Relaxed point defects in YSiTe3 (P-31m)

Each is one defect in a periodic cell, named by the atoms that it adds and removes. Nearby atoms may have rearranged, and its site needn't be the most stable one. Unless it was free, the lattice is the bulk crystal's, which may come from another functional.

One Y vacancy (Si10Te30Y9, charge -3), relaxed in r2SCAN+rVV10:
49
Lattice="7.2537 0 -7.2891 0 12.5637 0 10.8805 6.2819 7.2891" pbc="T T T"
Si 7.201 12.568 -6.143
Te 9.711 8.331 -5.372
Te 6.114 10.391 -5.416
Te 9.63 12.545 -5.368
Te 6.067 2.028 -5.311
Te 9.702 4.209 -5.295
Te 6 6.233 -5.304
Te 4.824 4.214 -1.916
Te 12.098 4.219 -1.912
Te 8.494 6.295 -1.923
Te 4.856 8.37 -1.885
Te 12.132 8.361 -1.906
Te 8.457 10.504 -1.929
Te 4.825 12.602 -1.9
Te 12.081 12.601 -1.906
Te 8.44 14.653 -1.92
Si 3.568 6.29 -1.158
Si 10.894 6.301 -1.15
Si 14.52 12.505 -1.156
Si 7.222 12.57 -1.154
Y 3.452 2.172 0
Y 7.22 4.193 -0.004
Y 7.256 8.393 0.001
Y 14.689 8.467 -0.008
Y 3.58 10.47 -0.016
Y 10.915 10.478 -0.007
Y 10.886 14.677 0.002
Y 14.56 16.764 0.007
Si 7.246 12.579 1.148
Si 3.619 6.207 1.154
Si 10.916 6.297 1.151
Si 14.569 12.585 1.157
Te 9.679 4.228 1.917
Te 6.057 6.308 1.904
Te 13.317 6.331 1.888
Te 9.702 8.376 1.926
Te 6.042 10.495 1.906
Te 13.314 10.502 1.907
Te 9.646 12.569 1.92
Te 6.006 14.637 1.901
Te 13.288 14.662 1.891
Te 12.072 8.325 5.305
Te 8.436 10.511 5.29
Te 12.137 12.517 5.304
Te 8.515 6.276 5.359
Te 8.428 14.628 5.36
Te 12.03 16.673 5.403
Si 10.946 6.289 6.127
Y 10.879 14.425 7.285

One Y vacancy (Si10Te30Y9, charge -2, atomic moments summing to 0.6 μB), relaxed in r2SCAN+rVV10:
49
Lattice="7.2537 0 -7.2891 0 12.5637 0 10.8805 6.2819 7.2891" pbc="T T T"
Y 7.252 8.186 -7.285
Si 7.22 12.573 -6.14
Te 9.704 8.333 -5.368
Te 6.095 10.42 -5.403
Te 9.637 12.545 -5.36
Te 6.068 2.047 -5.312
Te 9.683 4.203 -5.305
Te 6.009 6.252 -5.293
Te 4.816 4.202 -1.921
Te 12.091 4.213 -1.925
Te 8.493 6.293 -1.922
Te 4.845 8.357 -1.906
Te 12.126 8.362 -1.913
Te 8.448 10.498 -1.932
Te 4.832 12.596 -1.905
Te 12.098 12.591 -1.906
Te 8.444 14.653 -1.925
Si 3.581 6.277 -1.156
Si 10.895 6.299 -1.154
Si 14.53 12.509 -1.161
Si 7.23 12.57 -1.153
Y 3.479 2.161 0.011
Y 7.226 4.192 -0.003
Y 7.26 8.387 0.002
Y 14.661 8.456 -0.017
Y 3.59 10.468 -0.011
Y 10.907 10.475 -0.008
Y 10.881 14.675 -0.004
Y 14.546 16.764 -0.002
Si 10.912 6.292 1.149
Si 7.248 12.579 1.15
Si 3.61 6.213 1.159
Si 14.561 12.571 1.156
Te 9.684 4.219 1.919
Te 6.042 6.301 1.905
Te 13.311 6.32 1.9
Te 9.7 8.371 1.924
Te 6.048 10.493 1.914
Te 13.318 10.491 1.91
Te 9.649 12.573 1.917
Te 6.015 14.64 1.908
Te 13.296 14.649 1.9
Te 12.075 8.336 5.306
Te 8.452 10.502 5.291
Te 12.124 12.532 5.3
Te 8.51 6.278 5.355
Te 8.439 14.63 5.364
Te 12.04 16.698 5.394
Si 10.929 6.296 6.128

One Si vacancy (Si9Te30Y10, charge +2), relaxed in r2SCAN+rVV10:
49
Lattice="7.2537 0 -7.2891 0 12.5637 0 10.8805 6.2819 7.2891" pbc="T T T"
Te 7.551 12.55 -5.861
Te 9.704 4.207 -5.377
Te 9.718 8.368 -5.384
Te 5.986 2.214 -5.27
Te 6.094 6.276 -5.347
Te 5.95 10.335 -5.292
Te 4.968 4.249 -1.977
Te 12.056 4.193 -1.957
Te 4.979 8.313 -1.984
Te 8.502 6.288 -1.914
Te 12.068 8.371 -1.934
Te 8.486 10.505 -1.918
Te 4.859 12.576 -1.862
Te 12.143 12.556 -1.907
Te 8.487 14.632 -1.913
Si 3.694 6.284 -1.164
Si 14.552 12.556 -1.164
Si 10.899 6.28 -1.131
Si 7.288 12.567 -1.097
Y 3.779 2.283 -0.101
Y 3.785 10.287 -0.123
Y 14.47 16.73 -0.074
Y 14.475 8.388 -0.038
Y 10.915 10.488 0.045
Y 10.917 14.632 0.034
Y 7.376 4.199 0.068
Y 7.375 8.375 0.073
Si 3.701 6.283 1.146
Si 14.577 12.56 1.143
Si 10.933 6.274 1.176
Si 7.267 12.57 1.204
Te 13.34 6.266 1.927
Te 13.405 14.65 1.944
Te 9.765 4.185 1.997
Te 6.072 6.285 1.973
Te 9.769 8.361 2.003
Te 6.016 10.503 1.959
Te 13.397 10.476 1.961
Te 9.672 12.565 1.982
Te 6.018 14.636 1.965
Te 8.488 10.476 5.337
Te 12.189 12.569 5.313
Te 8.495 14.631 5.322
Te 8.562 6.289 5.389
Te 12.141 8.346 5.417
Te 12.131 16.778 5.406
Si 10.927 6.279 6.149
Y 10.908 10.508 7.25
Y 10.906 14.615 7.254

One Si vacancy (Si9Te30Y10, charge +4), loosely relaxed in r2SCAN+rVV10:
49
Lattice="7.2537 0 -7.2891 0 12.5637 0 10.8805 6.2819 7.2891" pbc="T T T"
Te 7.855 11.774 -5.804
Te 9.527 4.145 -5.301
Te 6.073 6.334 -5.266
Te 9.606 8.317 -5.292
Te 5.713 9.874 -5.253
Te 5.539 3.286 -5.196
Te 12.083 8.384 -2.07
Te 12.014 4.196 -2.038
Te 8.34 10.45 -1.935
Te 12.181 12.59 -1.923
Te 8.412 14.635 -1.949
Te 4.894 4.26 -1.773
Te 8.487 6.345 -1.841
Te 4.807 12.58 -1.798
Te 4.864 8.376 -1.742
Si 14.607 12.573 -1.255
Si 10.916 6.305 -1.175
Si 7.238 12.571 -1.086
Si 3.645 6.305 -1.014
Y 14.532 8.363 -0.321
Y 10.806 10.468 -0.18
Y 14.436 16.712 -0.212
Y 10.861 14.667 -0.044
Y 3.817 2.226 0.097
Y 7.376 4.219 0.105
Y 3.579 10.431 0.097
Y 7.285 8.364 0.204
Si 11.034 6.348 1.131
Si 14.58 12.646 1.065
Si 7.287 12.547 1.218
Si 3.584 6.244 1.285
Te 13.496 6.359 1.831
Te 9.753 12.531 1.893
Te 13.425 14.675 1.947
Te 9.865 4.256 1.955
Te 5.996 6.211 2.048
Te 9.898 8.442 1.977
Te 13.649 10.42 2.012
Te 5.996 10.533 2.033
Te 6.158 14.646 2.053
Te 12.274 16.7 5.103
Te 8.526 10.523 5.164
Te 12.216 12.647 5.224
Te 8.554 14.627 5.23
Te 8.725 6.194 5.396
Te 12.183 8.158 5.629
Si 11.069 18.553 6.283
Y 10.99 10.578 7.017
Y 11.004 14.783 7.115

One Si vacancy (Si9Te30Y10, charge -2), relaxed in r2SCAN+rVV10:
49
Lattice="7.2537 0 -7.2891 0 12.5637 0 10.8805 6.2819 7.2891" pbc="T T T"
Y 7.167 8.446 -7.067
Te 6.403 1.551 -5.967
Te 9.665 4.209 -5.356
Te 5.995 6.091 -5.32
Te 9.7 8.374 -5.273
Te 5.882 10.333 -5.322
Te 9.885 12.611 -5.335
Te 12.11 4.203 -1.96
Te 8.444 10.491 -1.973
Te 4.848 12.573 -1.962
Te 12.133 12.553 -1.981
Te 8.422 14.636 -1.989
Te 4.78 4.229 -1.894
Te 8.507 6.282 -1.948
Te 4.756 8.425 -1.919
Te 12.1 8.363 -1.949
Si 10.91 6.274 -1.179
Si 7.229 12.561 -1.181
Si 3.593 6.334 -1.135
Si 14.512 12.557 -1.139
Y 7.217 8.385 -0.058
Y 10.89 14.659 -0.073
Y 7.243 4.184 -0.046
Y 14.548 8.321 -0.018
Y 10.878 10.469 -0.043
Y 3.613 2.02 0.081
Y 3.596 10.59 0.146
Y 14.587 16.709 0.065
Si 10.915 6.287 1.125
Si 7.278 12.561 1.128
Si 3.593 6.305 1.168
Si 14.491 12.52 1.169
Te 9.707 4.205 1.879
Te 6.021 6.276 1.892
Te 13.291 6.257 1.943
Te 9.672 8.348 1.871
Te 6.173 10.446 1.935
Te 13.297 10.42 1.91
Te 9.682 12.575 1.88
Te 13.214 14.568 1.916
Te 6.169 14.682 1.918
Te 8.424 6.28 5.289
Te 12.118 8.413 5.288
Te 8.441 10.478 5.352
Te 12.074 12.694 5.409
Te 8.485 14.609 5.374
Te 11.885 17.037 5.781
Si 10.668 6.657 6.417
Y 10.916 10.475 7.219

One Si vacancy (Si9Te30Y10, charge -4), relaxed in r2SCAN+rVV10:
49
Lattice="7.2537 0 -7.2891 0 12.5637 0 10.8805 6.2819 7.2891" pbc="T T T"
Te 6.092 2.02 -5.594
Te 6.103 10.542 -5.59
Te 9.607 12.554 -5.6
Te 9.698 4.196 -5.372
Te 6.025 6.278 -5.391
Te 9.701 8.344 -5.368
Te 4.857 4.213 -1.965
Te 12.059 8.361 -1.953
Te 8.457 10.49 -1.954
Te 4.872 12.558 -2.029
Te 8.47 14.626 -1.953
Te 12.056 4.198 -1.944
Te 8.493 6.288 -1.92
Te 4.873 8.345 -1.949
Te 12.097 12.572 -1.941
Si 3.621 6.281 -1.198
Si 10.892 6.28 -1.15
Si 7.225 12.56 -1.203
Si 14.518 12.571 -1.17
Y 3.558 2.043 -0.058
Y 3.557 10.503 -0.057
Y 7.229 4.167 -0.04
Y 14.575 8.342 0.002
Y 7.23 8.392 -0.014
Y 10.904 10.45 -0.027
Y 10.908 14.676 -0.004
Y 14.577 16.8 0.008
Si 3.614 6.272 1.115
Si 7.242 12.563 1.105
Si 14.52 12.562 1.144
Si 10.913 6.286 1.158
Te 9.669 4.22 1.912
Te 6.032 6.265 1.895
Te 9.676 8.352 1.911
Te 6.071 10.483 1.904
Te 13.271 10.499 1.9
Te 9.641 12.557 1.874
Te 6.077 14.646 1.896
Te 13.283 14.629 1.913
Te 13.268 6.288 1.979
Te 8.432 10.5 5.312
Te 12.115 12.568 5.336
Te 8.431 14.648 5.316
Te 12.035 8.299 5.537
Te 12.041 16.822 5.534
Te 8.532 6.29 5.556
Si 10.876 6.282 7.268
Y 10.882 10.419 7.257
Y 10.881 14.708 7.26

One Si vacancy (Si9Te30Y10, charge +1, atomic moments summing to 0.5 μB), relaxed in r2SCAN+rVV10:
49
Lattice="7.2537 0 -7.2891 0 12.5637 0 10.8805 6.2819 7.2891" pbc="T T T"
Te 7.705 12.542 -5.726
Te 9.697 4.214 -5.376
Te 6.076 6.27 -5.36
Te 9.71 8.361 -5.379
Te 6.046 2.324 -5.325
Te 6.02 10.231 -5.327
Te 4.932 4.24 -1.971
Te 4.943 8.329 -1.973
Te 12.097 4.193 -1.933
Te 8.523 6.29 -1.917
Te 12.112 8.362 -1.923
Te 8.48 10.502 -1.935
Te 4.851 12.575 -1.888
Te 12.135 12.558 -1.921
Te 8.48 14.632 -1.931
Si 3.673 6.286 -1.164
Si 14.544 12.563 -1.165
Si 10.925 6.279 -1.133
Si 7.275 12.566 -1.125
Y 3.73 2.252 -0.095
Y 3.721 10.321 -0.114
Y 7.354 4.198 0.038
Y 7.351 8.379 0.047
Y 14.535 8.398 0.014
Y 10.921 10.474 0.017
Y 10.919 14.64 0.018
Y 14.525 16.729 -0.007
Si 3.696 6.283 1.145
Si 14.56 12.561 1.144
Si 10.939 6.276 1.174
Si 7.254 12.566 1.176
Te 5.998 10.502 1.933
Te 9.655 12.554 1.946
Te 6.016 14.636 1.937
Te 13.356 14.63 1.942
Te 9.746 4.192 1.976
Te 6.078 6.284 1.957
Te 13.338 6.273 1.95
Te 9.751 8.36 1.98
Te 13.347 10.496 1.952
Te 8.466 10.486 5.317
Te 12.182 12.569 5.291
Te 8.477 14.638 5.313
Te 12.127 8.329 5.417
Te 12.113 16.784 5.396
Te 8.6 6.286 5.484
Si 10.974 6.272 6.298
Y 10.9 10.514 7.231
Y 10.9 14.609 7.242

One Si vacancy (Si9Te30Y10, charge -1, atomic moments summing to 0.6 μB), relaxed in r2SCAN+rVV10:
49
Lattice="7.2537 0 -7.2891 0 12.5637 0 10.8805 6.2819 7.2891" pbc="T T T"
Y 7.18 8.417 -7.082
Te 6.44 1.5 -5.953
Te 9.672 4.202 -5.36
Te 6.002 6.101 -5.311
Te 9.703 8.372 -5.276
Te 5.888 10.323 -5.297
Te 9.887 12.595 -5.303
Te 12.101 4.205 -1.965
Te 8.442 10.492 -1.963
Te 4.844 12.569 -1.965
Te 12.135 12.556 -1.964
Te 8.419 14.646 -1.979
Te 4.79 4.234 -1.911
Te 8.494 6.288 -1.948
Te 4.768 8.416 -1.926
Te 12.099 8.361 -1.944
Si 10.901 6.276 -1.177
Si 7.23 12.563 -1.181
Si 3.592 6.327 -1.135
Si 14.526 12.554 -1.145
Y 10.887 14.661 -0.066
Y 3.611 2.058 0.023
Y 7.248 4.195 -0.033
Y 14.542 8.323 -0.016
Y 7.229 8.382 -0.044
Y 10.883 10.466 -0.038
Y 14.57 16.718 0.034
Y 3.614 10.533 0.101
Si 10.904 6.287 1.128
Si 7.273 12.567 1.127
Si 3.601 6.302 1.17
Si 14.499 12.523 1.164
Te 9.704 4.199 1.89
Te 6.024 6.282 1.902
Te 13.288 6.252 1.942
Te 9.675 8.356 1.887
Te 13.307 10.423 1.911
Te 9.681 12.573 1.884
Te 13.247 14.584 1.918
Te 6.109 14.658 1.923
Te 6.129 10.476 1.953
Te 8.414 6.298 5.276
Te 12.106 8.427 5.269
Te 8.45 10.468 5.354
Te 12.074 12.685 5.4
Te 8.492 14.615 5.366
Te 11.884 17.061 5.815
Si 10.654 6.678 6.39
Y 10.918 10.477 7.225

One Si vacancy (Si9Te30Y10, charge -3, atomic moments summing to 0.5 μB), relaxed in r2SCAN+rVV10:
49
Lattice="7.2537 0 -7.2891 0 12.5637 0 10.8805 6.2819 7.2891" pbc="T T T"
Te 6.143 1.958 -5.618
Te 6.137 10.598 -5.616
Te 9.534 12.556 -5.61
Te 9.697 4.199 -5.37
Te 6.02 6.273 -5.378
Te 9.699 8.344 -5.37
Te 4.842 4.203 -1.969
Te 4.851 8.353 -1.954
Te 12.07 8.358 -1.95
Te 8.453 10.489 -1.963
Te 4.867 12.558 -2.024
Te 12.098 12.572 -1.951
Te 8.466 14.632 -1.962
Te 12.066 4.201 -1.946
Te 8.492 6.288 -1.928
Si 3.626 6.278 -1.19
Si 10.892 6.28 -1.152
Si 7.228 12.562 -1.204
Si 14.513 12.572 -1.175
Y 3.567 2.047 -0.047
Y 7.235 4.173 -0.039
Y 14.572 8.344 -0.004
Y 7.236 8.389 -0.017
Y 3.563 10.503 -0.047
Y 10.898 10.455 -0.028
Y 10.902 14.671 -0.007
Y 14.569 16.794 -0.005
Si 3.62 6.272 1.122
Si 7.241 12.564 1.105
Si 14.514 12.563 1.136
Si 10.909 6.284 1.157
Te 9.674 4.214 1.918
Te 6.033 6.268 1.903
Te 9.68 8.354 1.917
Te 6.062 10.485 1.901
Te 13.285 10.492 1.907
Te 9.641 12.557 1.882
Te 6.068 14.645 1.897
Te 13.299 14.638 1.915
Te 13.273 6.284 1.97
Te 8.436 10.5 5.317
Te 12.119 12.569 5.328
Te 8.435 14.645 5.315
Te 8.597 6.286 5.563
Te 11.999 8.246 5.565
Te 11.995 16.884 5.563
Si 10.88 6.281 7.264
Y 10.884 10.435 7.258
Y 10.878 14.691 7.264

One Te vacancy (Si10Te29Y10, charge +2), relaxed in r2SCAN+rVV10:
49
Lattice="7.2537 0 -7.2891 0 12.5637 0 10.8805 6.2819 7.2891" pbc="T T T"
Te 9.672 4.202 -5.399
Te 6.039 6.271 -5.376
Te 9.683 8.356 -5.389
Te 6.056 2.115 -5.328
Te 6.048 10.458 -5.335
Te 4.948 4.26 -2.025
Te 4.961 8.3 -2.016
Te 12.086 4.195 -1.907
Te 8.515 6.284 -1.922
Te 12.089 8.367 -1.898
Te 8.438 10.49 -1.94
Te 4.808 12.563 -1.874
Te 12.089 12.562 -1.926
Te 8.446 14.63 -1.93
Si 3.663 6.28 -1.19
Si 10.905 6.279 -1.118
Si 7.243 12.559 -1.127
Si 14.482 12.559 -1.142
Y 3.759 2.304 -0.145
Y 3.758 10.254 -0.147
Y 7.339 4.203 0.041
Y 10.861 10.489 0.024
Y 10.87 14.634 0.031
Y 7.342 8.362 0.051
Y 14.455 8.451 0.082
Y 14.454 16.674 0.07
Si 17.222 6.288 0.707
Si 3.667 6.28 1.123
Si 10.89 6.279 1.187
Si 7.216 12.561 1.173
Si 14.499 12.561 1.165
Te 5.976 10.486 1.93
Te 5.981 14.638 1.93
Te 9.706 4.199 2.006
Te 6.036 6.279 1.957
Te 13.297 6.274 1.958
Te 9.71 8.356 2.013
Te 13.264 10.52 1.985
Te 9.604 12.561 1.97
Te 13.279 14.605 1.988
Te 12.172 8.422 5.293
Te 12.144 12.575 5.316
Te 12.165 16.699 5.303
Te 8.421 10.476 5.353
Te 8.432 14.642 5.359
Te 8.631 6.287 5.573
Si 11.212 6.283 6.086
Y 10.869 10.502 7.235
Y 10.867 14.625 7.256

One interstitial Y atom (Si10Te30Y11, charge +3), relaxed in r2SCAN+rVV10:
51
Lattice="7.2537 0 -7.2891 0 12.5637 0 10.8805 6.2819 7.2891" pbc="T T T"
Si 7.158 12.606 -6.164
Te 9.694 4.23 -5.512
Te 9.647 12.57 -5.504
Te 6.067 6.27 -5.376
Te 9.706 8.365 -5.361
Te 6.055 2.124 -5.328
Te 6.134 10.469 -5.319
Y 10.899 14.673 -3.655
Te 4.892 4.242 -2.014
Te 8.45 6.297 -2.013
Te 4.876 8.351 -1.983
Te 8.523 10.443 -1.98
Te 4.898 12.5 -2.038
Te 12.073 8.362 -1.942
Te 12.069 4.224 -1.779
Te 12.127 12.573 -1.793
Te 8.449 14.607 -1.783
Si 3.657 6.288 -1.196
Si 7.247 12.424 -1.161
Si 10.79 6.362 -1.129
Si 14.613 12.612 -1.131
Y 3.622 2.089 -0.292
Y 3.647 10.407 -0.092
Y 7.26 4.311 -0.015
Y 0.03 8.359 -0.025
Y 7.261 8.384 -0.002
Y 14.489 8.368 0.018
Y 10.865 10.406 0.072
Y 14.6 16.754 0.08
Y 10.897 14.651 0.291
Si 3.725 6.361 1.113
Si 10.855 6.288 1.182
Si 7.271 12.415 1.156
Si 14.537 12.566 1.178
Te 6.085 14.605 1.778
Te 13.252 6.27 1.934
Te 13.314 10.5 1.938
Te 9.616 4.241 2
Te 6.069 6.287 1.994
Te 9.652 8.353 1.98
Te 5.987 10.433 1.964
Te 9.62 12.49 2.031
Te 13.392 14.653 2.019
Te 12.012 8.367 5.267
Te 8.386 10.481 5.305
Te 12.138 12.551 5.341
Te 8.466 14.695 5.324
Te 12.075 16.778 5.338
Te 8.451 6.281 5.363
Si 10.859 6.279 6.103
Y 10.799 10.464 7.197

One interstitial Y atom (Si10Te30Y11, charge +2, atomic moments summing to 0.5 μB), relaxed in r2SCAN+rVV10:
51
Lattice="7.2537 0 -7.2891 0 12.5637 0 10.8805 6.2819 7.2891" pbc="T T T"
Si 7.17 12.607 -6.155
Te 9.681 4.228 -5.5
Te 9.656 12.554 -5.492
Te 6.063 6.272 -5.38
Te 9.694 8.373 -5.369
Te 6.049 2.124 -5.333
Te 6.124 10.473 -5.322
Y 10.899 14.674 -3.655
Te 4.889 4.241 -2.002
Te 8.446 6.295 -2.004
Te 4.869 8.356 -1.993
Te 8.526 10.437 -1.973
Te 4.891 12.508 -2.014
Te 12.073 8.369 -1.939
Te 12.083 4.221 -1.785
Te 12.116 12.557 -1.802
Te 8.442 14.623 -1.793
Si 3.656 6.292 -1.188
Si 7.252 12.427 -1.161
Si 10.791 6.358 -1.14
Si 14.601 12.605 -1.142
Y 3.626 2.094 -0.264
Y 3.661 10.408 -0.083
Y 7.261 4.302 -0.013
Y 0.031 8.365 -0.027
Y 7.257 8.378 -0.007
Y 14.488 8.374 0.014
Y 10.857 10.408 0.073
Y 14.593 16.752 0.074
Y 10.889 14.65 0.26
Si 3.72 6.361 1.126
Si 10.854 6.29 1.173
Si 7.272 12.417 1.161
Si 14.537 12.566 1.17
Te 6.078 14.614 1.782
Te 13.256 6.272 1.925
Te 13.316 10.498 1.938
Te 9.627 4.234 1.995
Te 6.071 6.286 1.98
Te 9.65 8.351 1.978
Te 5.995 10.419 1.965
Te 9.632 12.496 2.015
Te 13.379 14.65 2.002
Te 12.019 8.366 5.275
Te 8.399 10.48 5.309
Te 12.134 12.555 5.346
Te 8.466 14.692 5.326
Te 12.083 16.78 5.344
Te 8.459 6.285 5.368
Si 10.863 6.279 6.111
Y 10.809 10.463 7.203

One interstitial Si atom (Si11Te30Y10, charge +2), relaxed in r2SCAN+rVV10:
51
Lattice="7.2537 0 -7.2891 0 12.5637 0 10.8805 6.2819 7.2891" pbc="T T T"
Si 7.21 12.609 -6.132
Te 9.708 4.181 -5.415
Te 6.031 6.287 -5.366
Te 9.674 12.592 -5.413
Te 6.047 2.117 -5.33
Te 9.692 8.345 -5.343
Te 6.107 10.483 -5.337
Si 10.902 14.668 -3.647
Te 4.873 4.227 -1.987
Te 8.453 6.28 -1.987
Te 12.071 8.354 -1.954
Te 8.484 10.469 -1.978
Te 4.881 12.513 -2.003
Te 12.072 4.185 -1.888
Te 4.85 8.349 -1.942
Te 12.116 12.583 -1.904
Te 8.466 14.64 -1.861
Si 3.651 6.272 -1.154
Si 10.823 6.308 -1.17
Si 7.251 12.494 -1.163
Si 14.569 12.599 -1.163
Y 3.62 2.086 -0.201
Y 7.251 4.277 0.007
Y 0.025 8.366 -0.008
Y 7.268 8.384 -0.006
Y 14.487 8.363 0.012
Y 3.645 10.427 -0.036
Y 10.864 10.438 0.01
Y 14.573 16.74 0.032
Y 10.891 14.65 0.175
Si 10.876 6.266 1.142
Si 14.513 12.57 1.149
Si 3.7 6.312 1.158
Si 7.256 12.483 1.155
Te 13.266 6.254 1.923
Te 9.69 8.348 1.934
Te 13.293 10.503 1.916
Te 6.034 14.63 1.854
Te 9.651 4.216 1.973
Te 6.07 6.3 1.987
Te 6.027 10.452 1.956
Te 9.629 12.514 1.985
Te 13.355 14.652 1.982
Te 12.029 8.375 5.294
Te 8.412 10.475 5.333
Te 8.479 14.671 5.32
Te 8.476 6.278 5.37
Te 12.137 12.551 5.359
Te 12.091 16.783 5.359
Si 10.882 6.289 6.135
Y 10.832 10.471 7.242

One interstitial Si atom (Si11Te30Y10, charge +4), loosely relaxed in r2SCAN+rVV10:
51
Lattice="7.2537 0 -7.2891 0 12.5637 0 10.8805 6.2819 7.2891" pbc="T T T"
Y 7.277 4.207 -7.251
Y 7.278 8.36 -7.246
Te 5.975 2.119 -5.284
Te 9.729 4.182 -5.331
Te 5.992 6.281 -5.343
Te 9.738 8.375 -5.323
Te 5.977 10.451 -5.299
Te 9.668 12.563 -5.324
Te 8.493 6.284 -2.076
Te 4.813 4.204 -1.972
Te 12.11 4.215 -1.969
Te 12.115 8.347 -1.962
Te 4.804 8.361 -1.967
Te 8.448 10.486 -1.965
Te 4.864 12.556 -1.889
Te 12.171 12.571 -1.85
Te 8.439 14.64 -1.941
Si 10.882 6.281 -1.202
Si 7.254 12.555 -1.178
Si 14.711 12.565 -1.182
Si 3.605 6.278 -1.15
Y 7.269 4.302 -0.148
Y 7.262 8.275 -0.146
Y 3.644 2.142 -0.029
Y 10.826 10.343 0.002
Y 3.642 10.418 -0.019
Y 10.829 14.789 0.016
Y 14.461 8.429 0.073
Y 14.461 16.704 0.062
Si 17.194 6.29 0.755
Si 10.818 6.277 1.111
Si 7.513 12.554 1.122
Si 14.476 12.566 1.13
Si 3.649 6.279 1.157
Te 9.59 4.221 1.948
Te 6.069 6.28 1.896
Te 13.194 6.278 1.94
Te 9.593 8.339 1.94
Te 13.239 10.526 1.92
Te 9.838 12.562 1.949
Te 13.248 14.607 1.923
Te 6.163 10.563 2.115
Te 6.156 14.543 2.105
Si 4.709 12.561 2.863
Te 12.164 8.423 5.314
Te 8.513 10.438 5.336
Te 8.522 14.69 5.333
Te 12.164 16.712 5.324
Te 12.092 12.568 5.365
Te 8.64 6.29 5.598
Si 11.229 6.287 6.15

One interstitial Si atom (Si11Te30Y10, charge -2), loosely relaxed in r2SCAN+rVV10:
51
Lattice="7.2537 0 -7.2891 0 12.5637 0 10.8805 6.2819 7.2891" pbc="T T T"
Y 7.315 4.238 -7.227
Te 9.684 8.372 -5.379
Te 9.782 4.262 -5.338
Te 6.016 6.274 -5.346
Te 5.936 9.828 -5.294
Te 9.758 12.65 -5.247
Te 6.184 2.629 -4.99
Si 7.344 12.962 -4.393
Te 8.595 10.41 -2.068
Te 8.639 2.332 -1.956
Te 8.598 6.344 -2
Te 12.198 12.548 -2.021
Te 4.682 12.6 -1.988
Te 4.805 4.247 -1.925
Te 12.194 4.213 -1.942
Te 12.317 8.305 -1.858
Te 4.754 8.41 -1.937
Si 7.297 12.659 -1.902
Si 3.606 6.311 -1.167
Si 10.989 6.283 -1.165
Si 14.557 12.524 -1.148
Y 7.299 4.277 -0.072
Y 7.286 8.436 -0.136
Y 10.992 10.435 -0.105
Y 10.978 14.661 -0.071
Y 3.613 2.115 0.012
Y 3.557 10.537 0.027
Y 14.61 16.787 0.086
Y 14.807 8.118 0.215
Si 7.308 12.616 0.531
Si 3.68 6.337 1.128
Si 10.869 6.27 1.142
Si 14.495 12.532 1.158
Si 16.834 18.552 1.193
Te 6.152 10.621 1.644
Te 9.597 12.543 1.645
Te 6.182 14.609 1.668
Te 9.694 4.174 1.888
Te 6.09 6.377 1.856
Te 9.688 8.382 1.851
Te 13.338 10.416 1.898
Te 13.238 14.572 1.935
Te 13.216 6.224 2.019
Te 8.401 6.218 5.175
Te 12.115 12.476 5.28
Te 8.447 14.609 5.302
Te 12.017 16.781 5.424
Te 8.507 10.412 5.454
Te 11.913 8.22 5.6
Si 10.641 6.135 6.376
Y 10.891 14.552 7.188

One interstitial Si atom (Si11Te30Y10, charge +3, atomic moments summing to 0.6 μB), loosely relaxed in r2SCAN+rVV10:
51
Lattice="7.2537 0 -7.2891 0 12.5637 0 10.8805 6.2819 7.2891" pbc="T T T"
Y 7.274 4.201 -7.268
Y 7.271 8.356 -7.259
Te 9.607 12.563 -5.454
Te 9.724 4.186 -5.353
Te 5.98 2.117 -5.295
Te 6.022 6.271 -5.335
Te 9.731 8.372 -5.348
Te 5.98 10.448 -5.308
Te 4.827 4.209 -1.98
Te 8.507 6.296 -2.049
Te 4.83 8.35 -1.972
Te 8.484 10.484 -1.969
Te 8.489 14.646 -1.976
Te 12.095 4.208 -1.949
Te 12.101 8.362 -1.93
Te 4.899 12.561 -1.906
Te 12.143 12.555 -1.745
Si 3.618 6.278 -1.161
Si 10.886 6.284 -1.177
Si 7.299 12.566 -1.194
Si 14.661 12.562 -1.141
Y 7.281 4.269 -0.135
Y 7.275 8.299 -0.113
Y 3.661 2.138 -0.044
Y 3.659 10.421 -0.041
Y 10.838 14.759 0.046
Y 14.452 8.432 0.074
Y 10.819 10.368 0.062
Y 14.453 16.703 0.058
Si 17.203 6.287 0.75
Si 3.65 6.28 1.145
Si 10.828 6.277 1.134
Si 7.464 12.568 1.111
Si 14.495 12.563 1.17
Te 6.063 6.275 1.895
Te 13.216 6.276 1.943
Te 9.598 4.222 1.962
Te 9.598 8.324 1.979
Te 6.15 10.524 2.003
Te 13.252 10.519 1.955
Te 9.783 12.573 1.982
Te 6.152 14.611 2.003
Te 13.268 14.613 1.952
Si 4.66 12.572 2.856
Te 12.16 8.419 5.303
Te 8.484 10.45 5.344
Te 8.49 14.674 5.346
Te 12.157 16.706 5.31
Te 12.098 12.568 5.36
Te 8.63 6.29 5.603
Si 11.248 6.282 6.16
